Relaxed surfaces of BiSc4Te3 (I4/mmm)

Miller indices refer to the conventional cell with roughly a = 5.9 Å, c = 11.9 Å. A slab's termination, or an adsorbate's site, needn't be the most stable one. Unless it was free, the lattice is the bulk crystal's, which may come from another functional.

A (001) slab (3 Bi, 12 Sc and 9 Te atoms), relaxed in r2SCAN+rVV10 with the first 8 atoms held:
24
Lattice="5.891 0 0 0 5.891 0 0 0 29.6323" pbc="T T F"
Bi 0 0 13.339
Sc 2.946 0 13.339
Sc 0 2.946 13.339
Te 2.946 2.946 13.339
Sc 0 0 16.294
Te 2.946 0 16.283
Te 0 2.946 16.283
Sc 2.946 2.946 16.272
Bi 2.946 2.946 7.128
Te 0 0 7.289
Sc 2.946 0 7.694
Sc 0 2.946 7.694
Sc 2.946 2.946 10.226
Sc 0 0 10.276
Te 2.946 0 10.483
Te 0 2.946 10.483
Te 0 0 19.143
Bi 2.946 2.946 19.135
Sc 2.946 0 19.52
Sc 0 2.946 19.52
Sc 0 0 21.923
Sc 2.946 2.946 21.957
Te 2.946 0 22.512
Te 0 2.946 22.512
